Relaxed crystal structures

Pb8Cd(BO3)6 (R-3), relaxed in r2SCAN:
{"group": "R-3", "cell": {"a": 9.663, "c": 18.88}, "sites": [["Pb", "6c", 0, 0, 0.1899], ["Pb", "18f", 0.0293, 0.2712, 0.5829], ["Cd", "3a", 0, 0, 0], ["B", "18f", 0.0132, 0.6033, 0.5693], ["O", "18f", 0.0023, 0.4027, 0.1319], ["O", "18f", 0.0324, 0.1955, 0.0778], ["O", "18f", 0.0673, 0.5579, 0.4157]]}

Ca3CdTa4O14 (R-3m), relaxed in r2SCAN:
{"group": "R-3m", "cell": {"a": 7.414, "c": 17.861}, "sites": [["Cd", "3a", 0, 0, 0], ["Ca", "9d", 0.5, 0, 0.5], ["Ta", "3b", 0, 0, 0.5], ["Ta", "9e", 0.5, 0, 0], ["O", "6c", 0, 0, 0.1194], ["O", "18h", 0.208, 0.792, 0.9768], ["O", "18h", 0.8709, 0.1291, 0.5597]]}
